Relaxed surfaces of AsGaGe2Hg8Te16 (P-4)

Miller indices refer to the conventional cell with roughly a = 8.7 Å, c = 12.2 Å. A slab's termination, or an adsorbate's site, needn't be the most stable one. Unless it was free, the lattice is the bulk crystal's, which may come from another functional.

A (001) slab (2 As, 2 Ga, 4 Ge, 16 Hg and 32 Te atoms), relaxed in r2SCAN+rVV10 with the first 20 atoms held:
56
Lattice="8.6772 0 0 0 17.3544 0 0 0 26.3343" pbc="T T F"
Te 4.629 2.007 11.842
Te 8.384 2.323 11.766
Te 0.294 6.354 11.766
Te 4.049 6.671 11.842
Te 4.629 10.684 11.842
Te 8.384 11.001 11.766
Te 0.294 15.031 11.766
Te 4.049 15.348 11.842
Hg 2.142 2.224 13.209
Hg 6.535 6.453 13.209
Hg 2.142 10.901 13.209
Hg 6.535 15.13 13.209
Te 6.668 0.31 14.53
Te 2.01 8.367 14.53
Te 6.668 8.987 14.53
Te 2.01 17.045 14.53
Te 6.368 4.044 14.597
Te 2.309 4.633 14.597
Te 6.368 12.721 14.597
Te 2.309 13.31 14.597
Hg 6.498 10.787 8.319
Hg 2.179 15.244 8.319
Te 2.013 4.138 8.517
Te 6.664 4.539 8.517
Te 2.427 8.843 8.452
Te 2.03 12.561 8.505
Te 6.648 13.471 8.505
Te 6.25 17.189 8.452
Te 2.288 0.547 8.563
Te 6.389 8.131 8.563
Hg 8.455 0.034 10.143
Ge 0 4.339 10.088
Hg 4.339 4.339 10.057
Hg 0.222 8.643 10.143
Ge 4.377 0.052 10.176
Ge 4.3 8.625 10.176
Ge 0 13.016 10.17
Hg 4.339 13.016 10.325
Hg 0 4.339 16.108
Hg 4.338 8.823 16.095
Hg 4.34 17.209 16.095
Ga 4.339 4.339 16.211
Ga 4.339 13.016 16.166
As 0.025 8.961 16.255
Hg 0 13.016 16.309
As 8.652 17.071 16.255
Te 0.445 1.958 17.798
Te 8.232 6.719 17.798
Te 3.91 2.262 17.863
Te 4.767 6.415 17.863
Te 3.976 11.003 17.888
Te 4.701 15.028 17.888
Hg 6.514 2.059 18.081
Hg 2.164 6.618 18.081
Te 1.286 11.27 18.311
Te 7.391 14.762 18.311

A (001) slab (1 As, 1 Ga, 2 Ge, 8 Hg and 16 Te atoms), relaxed in r2SCAN+rVV10 with the first 14 atoms held:
28
Lattice="8.6772 0 0 0 8.6772 0 0 0 24.9666" pbc="T T F"
Te 2.323 0.294 10.398
Te 6.354 8.384 10.398
Te 2.007 4.049 10.474
Te 6.671 4.629 10.474
Hg 6.453 2.142 11.842
Hg 2.224 6.535 11.842
Te 0.31 2.01 13.162
Te 4.044 2.309 13.23
Te 4.633 6.368 13.23
Te 8.367 6.668 13.162
As 0 0 14.839
Hg 4.339 0 14.793
Ga 4.339 4.339 14.839
Hg 0 4.339 14.885
Te 5.479 2.333 7.059
Te 3.199 6.344 7.059
Te 8.227 2.305 7.195
Te 0.45 6.372 7.195
Ge 4.339 0 8.552
Hg 4.339 4.339 8.836
Ge 0 4.339 8.871
Hg 0 0 8.978
Te 6.362 4.003 16.573
Te 2.315 4.674 16.573
Te 6.428 0.575 16.755
Hg 2.253 2.042 16.837
Hg 6.424 6.635 16.837
Te 2.249 8.102 16.755

A (102) slab (3 As, 3 Ga, 6 Ge, 24 Hg and 48 Te atoms), relaxed in r2SCAN+rVV10 with the first 28 atoms held:
84
Lattice="8.6772 0 0 0 21.1416 0 0 0 28.4159" pbc="T T F"
Te 2.309 2.657 12.134
Te 6.671 13.188 12.086
Hg 6.453 10.366 12.383
Te 2.007 12.712 12.417
Hg 2.142 21.028 12.371
Te 6.368 2.173 12.471
Hg 0 3.308 13.586
Ga 4.339 3.334 13.624
Ge 0 13.892 13.605
Hg 4.339 13.905 13.624
Te 8.367 6.204 13.67
Te 4.049 16.774 13.664
Te 4.633 5.919 13.786
Te 0.294 16.471 13.783
Te 6.668 20.211 14.548
Te 2.323 9.673 14.624
Hg 2.224 6.85 14.83
Hg 6.535 17.377 14.911
Te 2.01 19.703 14.902
Te 6.354 9.191 14.959
Te 4.044 2.588 16.104
Hg 0 10.344 16.102
Ge 4.339 10.357 16.121
Te 8.384 13.163 16.085
As 0 20.915 16.102
Hg 4.339 20.941 16.139
Te 0.31 2.38 16.33
Te 4.629 12.946 16.328
Te 1.997 20.206 7.131
Te 2.567 9.622 7.216
Te 6.573 20.671 7.165
Te 6.754 8.753 7.99
Hg 2.705 7.145 8.146
Te 4.243 3.036 8.23
Te 8.644 13.191 8.34
Hg 6.408 18.309 8.352
Te 0.234 2.574 8.503
Ge 0.111 0.025 8.552
Ga 4.595 10.24 8.841
Te 5.016 12.769 8.843
Hg 0.289 10.569 8.917
Hg 3.918 21.125 8.85
Te 7.019 6.485 9.536
Hg 2.431 13.515 9.483
Te 2.455 16.557 9.601
Te 2.759 4.932 9.67
Hg 6.517 2.899 9.816
Te 6.424 16.195 9.972
Te 8.454 20.255 11.011
Hg 4.563 6.726 11.122
Hg 0.24 17.43 11.085
Ge 4.336 17.411 11.142
As 0.442 6.952 11.241
Te 4.064 9.463 11.249
Te 4.651 20.039 11.336
Te 0.379 9.526 11.573
Te 6.732 5.933 16.88
Te 2.217 16.696 17.027
Hg 2.135 13.887 17.257
Hg 6.463 2.991 17.371
Te 2.066 5.583 17.45
Te 6.365 16.276 17.53
Hg 4.489 6.71 18.368
Ge 8.615 6.767 18.432
Hg 8.643 17.751 18.388
Ga 4.218 17.451 18.481
Te 4.231 9.594 18.659
Te 0.515 9.306 18.773
Te 4.815 19.974 18.792
Hg 6.761 10.52 19.181
Hg 2.323 20.671 19.574
Te 7.209 13.287 19.695
Te 2.785 2.575 19.84
Te 2.252 12.462 19.904
Te 8.495 19.937 20.003
Te 6.429 2.036 20.088
Hg 4.568 13.988 20.26
Hg 0.211 3.179 20.389
Te 8.082 6.019 20.961
Te 5.34 6 21.069
Te 0.964 16.219 21.136
Te 3.69 16.569 21.066
As 0.538 13.596 21.492
Ge 4.659 3.301 21.664

A (110) slab (2 As, 2 Ga, 4 Ge, 16 Hg and 32 Te atoms), relaxed in r2SCAN+rVV10 with the first 20 atoms held:
56
Lattice="12.0743 0 0 0 12.2714 0 0 0 27.1835" pbc="T T F"
Hg 2.998 0.058 12.032
Hg 0.046 3.068 12.052
Ge 6.061 3.068 12.052
Hg 2.998 6.078 12.071
Ge 6.014 9.204 12.052
Hg 12.029 9.204 12.052
Te 7.709 4.692 13.266
Te 7.633 10.836 13.269
Te 10.398 1.202 13.48
Te 10.465 7.362 13.477
Te 4.441 1.85 13.684
Te 4.365 7.99 13.676
Te 1.61 4.493 13.893
Te 1.677 10.631 13.918
As 0 0 15.12
Hg 6.037 0 15.12
Ga 0 6.136 15.12
Hg 6.037 6.136 15.12
Hg 9.077 9.184 15.062
Hg 9.077 3.087 15.178
Te 7.212 10.597 6.92
Te 10.596 1.362 7.126
Te 8.35 5.387 7.145
Te 10.424 7.152 7.533
Hg 8.832 9.412 8.725
Hg 9.569 3.182 8.851
As 0.094 5.745 9.068
Ga 11.712 0.44 9.184
Hg 6.625 11.975 9.156
Hg 6.71 5.805 9.354
Te 1.658 1.7 10.14
Te 1.513 7.683 10.119
Te 4.563 4.354 10.324
Te 4.43 10.467 10.418
Te 10.47 10.94 10.502
Te 7.796 1.636 10.74
Te 10.404 4.961 10.82
Te 7.845 7.786 10.917
Te 1.87 1.445 16.266
Te 1.826 7.546 16.291
Te 4.493 4.203 16.463
Te 4.517 10.36 16.452
Te 10.551 4.87 16.873
Te 10.563 10.99 16.867
Te 7.585 1.449 17.012
Te 7.584 7.614 16.986
Hg 0.648 3.478 17.766
Hg 0.707 9.559 17.761
Hg 3.401 6.101 18.17
Hg 3.459 12.207 18.198
Ge 6.336 3.505 18.254
Ge 6.341 9.652 18.26
Te 4.394 2.07 19.759
Te 4.385 8.212 19.771
Te 2.285 3.859 19.982
Te 2.305 10.035 20.003

A (111) slab (2 As, 2 Ga, 4 Ge, 16 Hg and 32 Te atoms), relaxed in r2SCAN+rVV10 with the first 20 atoms held:
56
Lattice="12.2714 0 0 6.1357 13.5439 0 0 0 24.7074" pbc="T T F"
Te 4.493 6.084 11.174
Te 10.631 6.155 11.183
Te 13.707 12.848 11.16
Te 7.58 12.917 11.191
Hg 9.204 3.774 12.066
Hg 3.068 3.856 12.107
Hg 6.136 10.587 12.087
Hg 12.271 10.587 12.087
Te 4.934 1.674 12.6
Te 11.045 1.735 12.628
Te 7.99 8.442 12.616
Te 14.122 8.514 12.643
Hg 6.078 6.496 13.427
Hg 15.359 13.323 13.412
Hg 12.33 6.479 13.462
Hg 9.184 13.27 13.516
Te 13.915 4.416 14.457
Te 7.776 4.465 14.51
Te 10.836 11.172 14.459
Te 16.963 11.238 14.497
Te 5.409 5.505 6.89
Te 10.893 4.858 7.345
Te 13.807 11.641 7.251
Te 8.184 11.86 7.253
Hg 3.438 4.244 8.056
Hg 12.763 9.433 8.432
Hg 9.611 2.683 8.494
Hg 6.719 9.908 8.528
Te 10.939 0.31 8.594
Te 13.897 7.01 9.066
Ge 15.355 12.086 9.243
Ga 6.334 5.536 9.318
Te 7.932 7.551 9.448
As 12.288 5.012 9.477
Ge 9.371 12.157 9.488
Te 4.536 0.952 9.634
Te 2.058 2.554 9.635
Te 16.569 9.865 9.948
Te 7.351 3.21 10.026
Te 10.47 9.883 10.095
Ga 12.206 2.475 14.837
Ge 15.291 9.292 14.817
As 6.065 2.556 14.947
Ge 9.085 9.267 14.909
Te 7.256 0.23 15.619
Te 10.377 7.004 15.615
Te 1.24 0.281 15.664
Te 4.218 7.072 15.651
Hg 9.228 1.7 16.626
Hg 3.061 1.94 16.632
Hg 12.233 8.635 16.553
Hg 6.142 8.598 16.664
Te 14.238 10.281 16.997
Te 11.185 3.348 17.09
Te 5.151 3.442 17.256
Te 8.203 10.104 17.258
